Relaxed structures: amorphous Fe70Zr16B14

A learned potential made each cell by melting and quenching, and DFT then relaxed it at 0 K.

A cell of the glass, with its volume free (14 B, 70 Fe and 16 Zr atoms), relaxed in r2SCAN:
100
Lattice="10.8083 0 0 0 10.8083 0 0 0 10.8083" pbc="T T T"
Fe 9.737 8.089 0.205
Fe 7.336 7.943 0.325
Zr 0.188 10.63 0.3
Fe 3.166 3.146 0.725
Fe 4.289 5.388 0.67
Fe 8.588 5.919 0.686
Fe 8.964 1.736 0.824
Zr 1.811 7.672 0.785
Fe 5.452 10.454 0.797
Fe 10.075 4.081 1.03
Fe 8.495 9.968 1.209
Fe 3.057 0.687 1.32
Fe 7.284 3.777 1.257
Fe 0.723 2.337 1.588
Fe 5.225 2.353 1.551
Fe 10.56 6.386 2.018
Fe 6.397 6.126 2.194
Fe 3.615 9.174 2.201
Zr 1.976 4.855 2.349
B 1.663 9.82 2.273
Fe 10.507 8.937 2.401
Fe 8.385 7.754 2.51
Fe 6.027 8.724 2.482
Zr 7.179 0.924 2.648
B 1.309 0.737 2.666
Fe 4.045 6.912 2.841
Fe 9.196 2.863 2.901
Fe 4.685 4.3 3.01
Fe 8.601 5.255 2.999
Fe 9.979 0.5 3.106
Fe 3.009 2.347 3.093
B 10.511 4.378 3.099
Fe 4.737 0.216 3.21
B 8.433 9.714 3.23
B 2.762 0.038 3.417
Fe 1.409 7.849 3.644
B 5.033 2.224 3.713
Fe 6.882 3.292 3.783
B 10.07 7.121 3.825
B 5.904 7.236 4.126
B 2.552 6.344 4.347
Fe 1.104 10.317 4.411
Fe 0.575 5.58 4.493
Fe 9.697 8.968 4.614
Zr 0.597 2.52 4.708
Fe 8.111 6.981 4.727
Fe 6.896 9.179 4.699
B 8.392 10.668 4.711
Fe 8.578 1.879 4.929
Fe 6.581 5.225 4.929
Fe 2.565 4.32 5.043
Fe 3.408 1.31 5.135
Fe 9.19 4.388 5.101
Zr 3.948 8.919 5.051
Fe 4.342 6.032 5.23
Fe 4.753 3.483 5.454
Zr 5.985 0.871 5.627
Fe 10.161 0.223 5.877
Fe 10.254 6.862 5.988
Fe 6.25 7.199 6.189
Fe 0.739 8.851 6.218
Fe 7.057 3.292 6.382
Fe 2.129 6.879 6.389
Zr 1.882 0.163 6.958
Fe 2.361 2.827 7.014
Fe 9.256 2.835 6.975
Fe 8.257 5.666 7.023
Zr 8.612 8.66 6.97
Fe 8.162 0.581 7.11
Fe 6.234 9.267 7.121
Fe 3.552 4.996 7.264
Zr 0.486 4.811 7.405
Fe 4.377 7.308 7.617
Fe 4.57 2.438 7.703
Fe 5.933 4.941 7.657
Fe 0.167 2.071 8.226
Zr 4.621 10.446 8.232
Fe 2.642 8.658 8.31
Fe 10.326 10.502 8.267
Fe 6.749 1.992 8.484
Fe 6.606 7.383 8.646
Zr 0.356 7.924 8.679
Fe 2.652 6.329 9.149
B 4.743 5.746 9.228
Fe 8.839 6.732 9.181
Fe 8.993 1.338 9.317
Fe 3.445 3.965 9.331
Zr 8.633 3.929 9.451
Zr 2.255 1.498 9.605
Zr 7.47 10.113 9.629
Fe 1.07 3.772 9.974
Fe 5.7 3.619 10.057
Fe 4.872 1.407 10.192
B 10.56 2.307 10.437
Fe 6.558 5.755 10.353
Fe 0.186 5.858 10.403
Fe 2.975 9.893 10.409
B 7.01 1.933 10.73
Zr 4.77 7.9 10.677
B 2.325 5.167 10.78

A cell of the glass, with its volume free (14 B, 70 Fe and 16 Zr atoms), relaxed in r2SCAN:
100
Lattice="10.8182 0 0 0 10.8182 0 0 0 10.8182" pbc="T T T"
Fe 10.228 2.588 0.068
Fe 8.887 7.698 0.155
Fe 6.763 8.683 0.182
B 9 0.798 0.333
Zr 2.629 6.975 0.289
Fe 7.652 5.662 0.382
Fe 0.251 8.467 0.416
Fe 3.867 0.918 0.65
Fe 7.604 2.858 0.699
Fe 0.059 0.037 0.832
Fe 6.944 0.397 0.935
B 1.913 0.88 0.983
Fe 9.496 4.402 1.42
Zr 4.912 5.327 1.396
Fe 5.164 2.708 1.521
Fe 8.818 9.729 1.498
Zr 2.015 3.571 1.643
Fe 4.876 8.097 1.936
Fe 7.046 7.24 2.128
Zr 2.546 9.595 2.134
B 1.149 7.667 2.184
B 6.851 9.371 2.158
Fe 9.163 1.69 2.316
Fe 0.712 5.646 2.325
Fe 0.893 1.192 2.649
Zr 9.56 7.087 2.628
Fe 5.182 10.5 2.597
Fe 10.731 9.609 2.923
Fe 3.012 6.545 2.985
Fe 6.501 1.696 3.222
Zr 7.358 4.397 3.241
Fe 10.257 3.604 3.545
Fe 8.038 10.615 3.519
Zr 3.63 1.862 3.694
Fe 4.445 4.349 3.76
Fe 5.478 6.553 3.779
B 1.265 2.706 3.891
Fe 6.634 8.812 4.156
Fe 1.948 4.644 4.316
Fe 4.163 8.601 4.409
Zr 1.214 7.7 4.718
Zr 10.509 0.749 4.794
Fe 8.352 2.359 4.767
Fe 10.416 5.677 4.863
Fe 9.37 9.031 5.027
Fe 5.426 0.079 5.124
B 8.936 4.363 5.165
Zr 2.468 10.391 5.17
Fe 5.895 2.663 5.511
Fe 3.58 6.41 5.479
Zr 7.925 6.741 5.558
B 5.577 7.526 5.56
Fe 7.731 0.32 5.79
Fe 1.815 2.485 5.827
B 7.387 4.285 5.844
Fe 5.607 5.281 5.847
Fe 10.474 3.228 6.021
Fe 3.663 3.909 6.008
Fe 3.838 1.361 6.576
Fe 6.672 9.195 6.762
Zr 1.249 5.246 7.007
Fe 10.344 7.272 7.15
Fe 9.666 0.982 7.17
Fe 8.065 2.795 7.174
Fe 2.778 8.158 7.17
Fe 9.251 4.993 7.285
Fe 0.634 9.498 7.26
Fe 9.101 9.282 7.434
Fe 6.182 1.078 7.541
Fe 5.319 7.28 7.475
B 2.67 10.394 7.497
Fe 1.315 1.003 7.614
Fe 4.547 9.791 7.73
Fe 6.746 4.852 7.849
B 7.929 10.814 7.914
Fe 5.001 3.11 7.96
Fe 2.525 3.036 8.067
Fe 10.617 3.048 8.482
Zr 3.839 5.527 8.525
Zr 7.844 7.218 8.688
B 6.878 2.89 8.843
Fe 1.352 7.335 8.833
Fe 3.774 0.968 8.931
B 5.65 8.55 9.034
B 3.895 8.032 9.062
B 10.299 8.367 9.101
Fe 6.509 10.345 9.282
Fe 10.537 0.518 9.369
Fe 8.278 1.502 9.365
Fe 8.524 4.066 9.486
Fe 1.662 4.406 9.841
Zr 2.029 9.876 9.785
Fe 8.816 9.841 9.863
Fe 5.745 1.729 10.094
Fe 1.68 1.887 10.063
Fe 5.969 4.307 10.065
Zr 10.431 5.854 10.062
Fe 5.447 6.86 10.182
Fe 3.781 3.263 10.263
Fe 4.541 9.526 10.629

A cell of the glass, with its volume free (14 B, 70 Fe and 16 Zr atoms), relaxed in r2SCAN:
100
Lattice="10.7911 0 0 0 10.7911 0 0 0 10.7911" pbc="T T T"
Zr 8.94 0.57 0.034
B 4.147 4.904 0.027
Zr 6.276 6.584 0.054
Fe 5.902 0.083 0.192
Fe 4.426 8.743 0.223
Fe 7.525 9.064 0.22
Fe 2.021 4.948 0.331
Zr 3.027 0.437 0.528
Fe 9.565 3.132 0.5
Fe 10.281 5.67 0.747
B 0.468 1.35 0.846
Fe 1.844 7.233 0.993
Fe 5.754 4.231 1.161
Fe 0.679 10.114 1.237
Fe 0.875 3.314 1.648
Fe 3.41 3.368 1.582
Fe 8.572 7.185 1.561
Fe 4.075 6.511 1.7
Fe 5.437 1.923 1.827
Fe 8.049 4.874 1.776
Fe 6.029 8.576 2.035
Fe 7.827 2.552 2.198
Fe 9.24 9.554 2.15
B 2.463 5.114 2.298
B 0.833 5.678 2.284
Fe 7.206 0.042 2.379
Fe 9.904 1.214 2.45
Fe 1.758 1.131 2.663
Fe 0.214 7.87 2.698
Zr 2.964 9.035 2.775
Fe 6.153 6.004 3.05
Fe 4.95 10.677 2.962
Fe 9.852 3.696 3.097
B 6.066 3.689 3.156
Fe 4.17 4.752 3.417
Fe 9.97 6.023 3.612
Fe 2.212 6.678 3.607
Fe 0.275 10.11 3.67
B 4.322 6.852 3.904
Zr 7.961 7.935 3.933
Fe 6.685 1.902 4.112
B 8.894 2.167 4.18
Zr 1.335 4.091 4.236
Zr 3.936 2.086 4.305
Fe 5.408 8.561 4.361
Fe 8.625 0.057 4.453
Fe 0.319 1.591 4.478
B 1.346 8.571 4.613
Zr 7.94 4.588 4.795
Fe 2.218 10.768 4.829
B 4.128 10.043 5.035
Fe 5.643 3.823 5.261
Fe 10.111 8.772 5.318
Fe 6.14 10.712 5.285
Fe 3.238 7.948 5.39
B 10.236 5.151 5.477
Fe 5.784 6.52 5.522
Fe 0.847 6.871 5.738
Fe 10.042 3.032 5.925
Zr 3.325 5.328 5.889
B 5.838 1.881 6.077
Fe 7.944 1.951 6.146
Fe 2.024 2.321 6.324
Fe 9.216 6.696 6.364
Fe 4.154 0.651 6.724
Zr 7.55 8.781 6.764
Zr 9.993 0.348 6.906
Fe 4.808 9.071 6.897
Fe 0.752 4.757 6.95
B 5.367 4.862 7.09
Fe 4.412 2.94 7.173
Zr 2.014 9.668 7.168
Fe 9.109 4.508 7.491
Fe 7.1 5.978 7.621
Fe 6.819 3.419 7.717
Fe 4.752 6.774 7.794
Fe 10.4 8.61 7.771
Fe 2.189 7.066 7.877
Fe 0.403 2.578 8.071
Zr 6.551 0.635 8.177
Fe 2.563 1.394 8.495
Fe 10.655 6.411 8.465
Fe 8.872 2.41 8.671
Zr 2.689 4.423 8.671
B 3.824 8.409 8.73
Fe 8.594 9.754 8.882
Fe 4.169 10.402 9.028
Fe 8.407 7.279 9.108
Fe 6.011 8.691 9.075
Fe 5.503 4.777 9.175
Fe 0.631 0.114 9.527
Fe 0 4.333 9.594
Fe 8.261 4.858 9.809
B 1.325 6.468 9.867
Fe 2.099 8.85 9.886
Zr 4.625 2.465 9.956
Fe 3.491 6.718 9.971
Fe 1.529 2.515 10.323
Fe 7.201 2.76 10.468
Zr 10.31 8.316 10.58

A cell of the glass, with its volume free (14 B, 70 Fe and 16 Zr atoms), relaxed in r2SCAN:
100
Lattice="10.8394 0 0 0 10.8394 0 0 0 10.8394" pbc="T T T"
Fe 3.492 9.25 0.023
Fe 6.718 0.766 0.134
Fe 3.12 3.887 0.082
Fe 8.874 2.737 0.489
Fe 0.663 3.377 0.489
B 4.591 0.086 0.566
Fe 7.745 4.908 0.772
Fe 8.906 7.07 0.922
B 0.072 7.174 0.928
Fe 6.49 6.984 0.972
Zr 2.483 1.365 1.108
Fe 9.969 9.212 1.159
Fe 10.749 0.645 1.281
Fe 4.114 7.26 1.254
Fe 6.323 3.104 1.389
Fe 1.601 8.68 1.402
Fe 5.803 9.303 1.418
B 7.818 10.309 1.489
Zr 1.955 5.702 1.759
Fe 10.133 5.054 2.045
Fe 5.217 1.065 2.283
Fe 7.869 1.442 2.326
Fe 3.972 3.47 2.257
Fe 10.318 2.612 2.421
Fe 7.867 8.548 2.505
Fe 5.626 5.299 2.59
Fe 8.082 3.864 2.859
Fe 7.964 6.213 2.897
Zr 3.607 9.777 2.852
Fe 9.258 10.562 3.094
Zr 10.478 7.74 3.356
Fe 5.806 7.716 3.485
Fe 3.326 1.668 3.749
Fe 3.411 7.148 3.694
Fe 6.585 10.473 3.734
Zr 1.502 3.505 3.929
Zr 0.732 0.186 3.98
Zr 5.976 2.805 4.145
Fe 9.725 5.161 4.383
B 8.355 9.305 4.365
Fe 4.102 4.925 4.507
B 4.802 0.403 4.749
Fe 1.475 6.024 4.724
Zr 9.283 2.599 4.846
Fe 6.961 5.202 4.845
Fe 8.208 7.308 4.999
Fe 4.304 8.957 5.189
Fe 1.615 8.493 5.27
Fe 2.797 0.035 5.483
Fe 8.738 0.258 5.509
Fe 9.9 9.138 5.741
B 3.158 6.883 5.763
Fe 6.476 1.078 5.943
Fe 5.245 6.817 5.859
Fe 4.058 2.315 5.959
Fe 10.362 6.82 6.022
Fe 1.575 2.141 6.264
Fe 0.155 4.298 6.428
Zr 6.806 9.278 6.361
Fe 2.763 4.426 6.478
Fe 8.669 5.074 6.636
Fe 0.707 10.577 6.806
Fe 4.602 0.175 6.951
Fe 7.826 2.892 7.077
Fe 7.271 6.862 7.069
Fe 1.651 6.405 7.162
Zr 5.595 4.532 7.336
B 3.808 6.343 7.318
B 7.942 0.754 7.362
Fe 10.071 1.746 7.394
B 9.139 7.912 7.532
Zr 3.09 8.836 7.548
B 2.519 0.447 7.701
Fe 0.354 8.404 7.726
Fe 9.23 10.102 8.109
B 1.177 1.44 8.156
Fe 5.944 1.734 8.26
Fe 10.406 6.069 8.293
B 7.79 8.468 8.528
Zr 3.341 2.588 8.579
Fe 0.961 3.733 8.594
Fe 6.774 10.376 8.778
Fe 9.387 3.821 8.943
Fe 3.259 5.364 8.998
Fe 8.278 1.627 9.154
Fe 4.199 0.135 9.319
Zr 5.296 7.631 9.261
Zr 7.862 6.094 9.356
Fe 9.837 8.091 9.747
Zr 1.084 10.267 9.683
Fe 10.717 1.79 9.765
Fe 6.818 3.402 9.766
Zr 1.759 7.283 9.898
B 1.519 4.908 10.199
B 5.559 9.859 10.343
Fe 9.088 0.033 10.584
Fe 10.439 5.509 10.577
Fe 7.594 8.937 10.628
Fe 4.808 2.196 10.731
Fe 5.226 5.049 10.717
